Relaxed crystal structures

SrHgGeSe4 (Ama2), relaxed in r2SCAN+rVV10:
{"group": "Ama2", "cell": {"a": 10.833, "b": 10.739, "c": 6.685}, "sites": [["Sr", "4a", 0, 0, 0.023], ["Hg", "4b", 0.25, 0.1678, 0.4636], ["Ge", "4b", 0.25, 0.2823, 0.0065], ["Se", "8c", 0.0756, 0.271, 0.2204], ["Se", "4b", 0.25, 0.4359, 0.7609], ["Se", "4b", 0.25, 0.0898, 0.8252]]}

AgGaGeSe4 (I-4), relaxed in r2SCAN+rVV10:
{"group": "I-4", "cell": {"a": 5.888, "c": 10.25}, "sites": [["Ag", "2a", 0, 0, 0], ["Ga", "2b", 0, 0, 0.5], ["Ge", "2c", 0, 0.5, 0.25], ["Se", "8g", 0.2651, 0.2657, 0.1385]]}

AgGaGeSe4 (I-4), relaxed in r2SCAN+rVV10:
{"group": "I-4", "cell": {"a": 5.771, "c": 10.44}, "sites": [["Ag", "2a", 0, 0, 0], ["Ge", "2b", 0, 0, 0.5], ["Ga", "2c", 0, 0.5, 0.25], ["Se", "8g", 0.2792, 0.2592, 0.1383]]}

AgAlGeTe4 (I-4), relaxed in r2SCAN+rVV10:
{"group": "I-4", "cell": {"a": 6.127, "c": 11.532}, "sites": [["Ag", "2a", 0, 0, 0], ["Ge", "2b", 0, 0, 0.5], ["Al", "2c", 0, 0.5, 0.25], ["Te", "8g", 0.2778, 0.2467, 0.1381]]}

AuGaGeSe4 (I-4), relaxed in r2SCAN+rVV10:
{"group": "I-4", "cell": {"a": 5.667, "c": 10.638}, "sites": [["Au", "2a", 0, 0, 0], ["Ge", "2b", 0, 0, 0.5], ["Ga", "2c", 0, 0.5, 0.25], ["Se", "8g", 0.2795, 0.2521, 0.1375]]}

AuAlGeSe4 (I-4), relaxed in r2SCAN+rVV10:
{"group": "I-4", "cell": {"a": 5.686, "c": 10.559}, "sites": [["Au", "2a", 0, 0, 0], ["Ge", "2b", 0, 0, 0.5], ["Al", "2c", 0, 0.5, 0.25], ["Se", "8g", 0.2776, 0.2552, 0.1382]]}

AgInGeSe4 (I-4), relaxed in r2SCAN+rVV10:
{"group": "I-4", "cell": {"a": 5.584, "c": 11.708}, "sites": [["In", "2a", 0, 0, 0], ["Ge", "2b", 0, 0, 0.5], ["Ag", "2c", 0, 0.5, 0.25], ["Se", "8g", 0.2987, 0.2407, 0.1296]]}

AgInGeSe4 (I-4), relaxed in r2SCAN+rVV10:
{"group": "I-4", "cell": {"a": 6.022, "c": 10.54}, "sites": [["Ag", "2a", 0, 0, 0], ["In", "2b", 0, 0, 0.5], ["Ge", "2c", 0, 0.5, 0.25], ["Se", "8g", 0.2475, 0.2565, 0.144]]}

LiInGeTe4 (I-4), relaxed in r2SCAN+rVV10:
{"group": "I-4", "cell": {"a": 6.461, "c": 11.29}, "sites": [["Li", "2a", 0, 0, 0], ["In", "2b", 0, 0, 0.5], ["Ge", "2c", 0, 0.5, 0.25], ["Te", "8g", 0.2453, 0.248, 0.1393]]}

LiInGeTe4 (I-4), relaxed in r2SCAN+rVV10:
{"group": "I-4", "cell": {"a": 6.21, "c": 11.723}, "sites": [["Li", "2a", 0, 0, 0], ["Ge", "2b", 0, 0, 0.5], ["In", "2c", 0, 0.5, 0.25], ["Te", "8g", 0.2924, 0.2358, 0.1323]]}

LiInGeTe4 (Pc), relaxed in r2SCAN+rVV10:
{"group": "Pn", "cell": {"a": 8.771, "b": 7.326, "c": 7.062, "beta": 91.26}, "sites": [["Ge", "2a", 0, 0.8296, 0], ["Li", "2a", 0.5055, 0.8483, -0.0061], ["In", "2a", 0.2501, 0.3307, -0.0034], ["Te", "2a", 0.0318, 0.794, 0.3669], ["Te", "2a", 0.4737, 0.8346, 0.3874], ["Te", "2a", 0.2634, 0.3593, 0.3955], ["Te", "2a", 0.7358, 0.3132, 0.3428]]}

LiInGeTe4 (Pc), relaxed in r2SCAN+rVV10:
{"group": "Pn", "cell": {"a": 8.803, "b": 7.424, "c": 7.078, "beta": 89.32}, "sites": [["In", "2a", 0, 0.814, 0], ["Li", "2a", 0.4894, 0.8187, -0.0023], ["Ge", "2a", 0.2459, 0.3176, 0.0036], ["Te", "2a", 0.0027, 0.8228, 0.3984], ["Te", "2a", 0.4922, 0.8242, 0.3894], ["Te", "2a", 0.241, 0.3618, 0.3681], ["Te", "2a", 0.7497, 0.3686, 0.3407]]}
